Relaxed structures: Cmcm BaPd(010) on F-43m TaRuSb(110)

4 cells of BaPd(010) on 3 of TaRuSb(110), with [100] along [1-10]; the film is strained by −0.1% and −1.2% in the plane and +1.0% along its normal. The learned potential PET-MAD placed the film on the substrate, for up to three pairs of terminations. DFT then relaxed up to 6 Å on each side of the interface, with the rest of the substrate held and the rest of the film rigid, and the same atoms of each slab alone.

The interface (16 Ba, 16 Pd, 33 Ru, 33 Sb and 33 Ta atoms), relaxed in r2SCAN+rVV10:
131
Lattice="4.342 0 0 0 18.4216 0 0 0 48" pbc="T T F"
Sb 0.003 2.966 7.244
Sb 0.003 9.106 7.244
Sb 0.003 15.247 7.244
Ru 2.176 4.646 7.555
Ta 0.002 6.138 7.556
Ru 2.176 10.786 7.555
Ta 0.002 12.279 7.556
Ru 2.176 16.927 7.555
Ta 0.002 18.419 7.556
Ta 2.173 3.086 9.526
Ta 2.173 9.227 9.526
Ta 2.173 15.367 9.526
Ru 0 1.496 9.596
Ru 0 7.636 9.596
Ru 0 13.777 9.596
Sb 2.171 0.018 9.651
Sb 2.171 6.159 9.651
Sb 2.171 12.3 9.651
Sb 0 3.068 11.739
Sb 0 9.208 11.739
Sb 0 15.349 11.739
Ru 2.171 4.607 11.773
Ta 0.002 6.13 11.785
Ru 2.171 10.748 11.773
Ta 0.002 12.27 11.785
Ru 2.171 16.888 11.773
Ta 0.002 18.411 11.785
Sb 2.171 0 13.923
Ru 0 1.535 13.923
Ta 2.171 3.07 13.923
Sb 2.171 6.141 13.923
Ru 0 7.676 13.923
Ta 2.171 9.211 13.923
Sb 2.171 12.281 13.923
Ru 0 13.816 13.923
Ta 2.171 15.351 13.923
Ta 0 0 16.094
Sb 0 3.07 16.094
Ru 2.171 4.605 16.094
Ta 0 6.141 16.094
Sb 0 9.211 16.094
Ru 2.171 10.746 16.094
Ta 0 12.281 16.094
Sb 0 15.351 16.094
Ru 2.171 16.887 16.094
Sb 2.171 0 18.265
Ru 0 1.535 18.265
Ta 2.171 3.07 18.265
Sb 2.171 6.141 18.265
Ru 0 7.676 18.265
Ta 2.171 9.211 18.265
Sb 2.171 12.281 18.265
Ru 0 13.816 18.265
Ta 2.171 15.351 18.265
Ta 0 0 20.436
Sb 0 3.07 20.436
Ru 2.171 4.605 20.436
Ta 0 6.141 20.436
Sb 0 9.211 20.436
Ru 2.171 10.746 20.436
Ta 0 12.281 20.436
Sb 0 15.351 20.436
Ru 2.171 16.887 20.436
Sb 2.171 0 22.607
Ru 0 1.535 22.607
Ta 2.171 3.07 22.607
Sb 2.171 6.141 22.607
Ru 0 7.676 22.607
Ta 2.171 9.211 22.607
Sb 2.171 12.281 22.607
Ru 0 13.816 22.607
Ta 2.171 15.351 22.607
Ta 0 0.003 24.764
Sb 0 3.078 24.776
Ru 2.171 4.608 24.785
Ta 0 6.149 24.782
Sb 0 9.221 24.774
Ru 2.171 10.751 24.778
Ta 0 12.285 24.774
Sb 0 15.36 24.767
Ru 2.171 16.894 24.771
Sb 2.171 0.038 26.897
Ru 0 1.527 26.947
Sb 2.171 6.202 26.922
Ru 0 7.679 26.918
Sb 2.171 12.298 26.93
Ru 0 13.813 26.91
Ta 2.171 3.12 26.981
Ta 2.171 9.237 26.983
Ta 2.171 15.359 26.96
Ru 2.171 4.678 29.01
Ta 0 12.17 29.032
Ru 2.171 16.87 28.986
Ta 0 18.373 28.996
Ru 2.171 10.809 29.091
Sb 0 3.005 29.167
Ta 0 6.095 29.156
Sb 4.341 9.119 29.16
Sb 0 15.195 29.238
Pd 0 1.158 31.276
Pd 0 11.078 31.443
Ba 2.17 13.525 31.544
Ba 2.17 8.19 31.561
Ba 2.171 17.278 31.738
Ba 2.17 3.464 31.841
Pd 4.341 5.873 31.894
Pd 4.341 15.495 33.308
Pd 0 18.206 33.712
Pd 4.341 12.802 33.768
Pd 0 8.271 33.995
Pd 0 3.927 34.152
Ba 2.171 10.7 34.533
Ba 2.171 6.124 34.817
Ba 2.171 1.514 34.917
Ba 2.17 15.255 35.182
Ba 0 3.805 37.502
Ba 0 8.41 37.502
Ba 0 13.016 37.502
Ba 0 17.621 37.502
Pd 2.176 1.506 38.342
Pd 2.176 6.111 38.342
Pd 2.176 10.717 38.342
Pd 2.176 15.322 38.342
Pd 2.169 3.81 39.868
Pd 2.169 8.416 39.868
Pd 2.169 13.021 39.868
Pd 2.169 17.627 39.868
Ba 0.002 1.506 40.843
Ba 0.002 6.111 40.843
Ba 0.002 10.717 40.843
Ba 0.002 15.322 40.843

The strained slab of Cmcm BaPd(010) alone (16 Ba and 16 Pd atoms), relaxed in r2SCAN+rVV10:
32
Lattice="4.342 0 0 0 18.4216 0 0 0 22.4" pbc="T T F"
Ba 2.174 3.852 6.565
Ba 2.174 8.451 6.564
Ba 2.174 13.064 6.567
Ba 2.173 17.677 6.564
Pd 4.34 1.556 7.547
Pd 4.341 6.154 7.537
Pd 4.341 10.759 7.544
Pd 4.34 15.37 7.55
Pd 0.003 3.857 9.072
Pd 0.003 8.454 9.066
Pd 0.003 13.063 9.069
Pd 0.003 17.674 9.069
Ba 2.174 1.553 9.906
Ba 2.174 6.154 9.9
Ba 2.174 10.759 9.9
Ba 2.174 15.368 9.899
Ba 0.003 3.847 12.496
Ba 0.003 8.452 12.496
Ba 0.003 13.058 12.496
Ba 0.003 17.663 12.496
Pd 2.179 1.548 13.336
Pd 2.179 6.153 13.336
Pd 2.179 10.759 13.336
Pd 2.179 15.364 13.336
Pd 2.172 3.852 14.861
Pd 2.172 8.458 14.861
Pd 2.172 13.063 14.861
Pd 2.172 17.669 14.861
Ba 0.005 1.548 15.836
Ba 0.005 6.153 15.836
Ba 0.005 10.759 15.836
Ba 0.005 15.364 15.836
